Relaxed surfaces of CoO2 (P42/mnm)

Miller indices refer to the conventional cell with roughly a = 4.3 Å, c = 2.8 Å. A slab's termination, or an adsorbate's site, needn't be the most stable one. Unless it was free, the lattice is the bulk crystal's, which may come from another functional.

A (001) slab (16 Co and 32 O atoms, net moment 23.9 μB), relaxed in r2SCAN:
48
Lattice="4.2412 0 0 0 8.4824 0 0 0 25.3839" pbc="T T F"
O 1.204 3.016 6.968
O 3.038 5.466 6.968
Co 0 4.241 7.167
O 0.86 0.844 8.349
O 3.381 7.638 8.349
Co 1.953 2.146 8.448
Co 2.288 6.337 8.448
O 3.352 3.355 8.486
O 0.889 5.128 8.486
Co 0 0 9.759
O 2.928 1.283 9.816
O 1.313 7.2 9.816
O 1.257 2.952 9.902
Co 0 4.241 9.891
O 2.985 5.53 9.902
O 0.823 0.828 11.237
O 3.418 7.655 11.237
Co 2.117 2.104 11.276
O 3.405 3.405 11.298
O 0.836 5.077 11.298
Co 2.124 6.378 11.276
Co 0 0 12.661
O 2.951 1.286 12.685
O 1.29 2.955 12.699
Co 0 4.241 12.723
O 2.951 5.527 12.699
O 1.29 7.196 12.685
O 0.836 0.836 14.086
Co 2.124 2.137 14.108
O 3.418 3.414 14.147
O 0.823 5.069 14.147
Co 2.117 6.346 14.108
O 3.405 7.646 14.086
Co 0 0 15.493
O 2.985 1.289 15.482
O 1.257 7.194 15.482
O 1.313 2.959 15.568
Co 0 4.241 15.625
O 2.928 5.524 15.568
O 0.889 0.887 16.898
Co 2.288 2.095 16.936
Co 1.953 6.387 16.936
O 3.352 7.596 16.898
O 3.381 3.397 17.035
O 0.86 5.085 17.035
Co 0 0 18.217
O 3.038 1.225 18.416
O 1.204 7.257 18.416
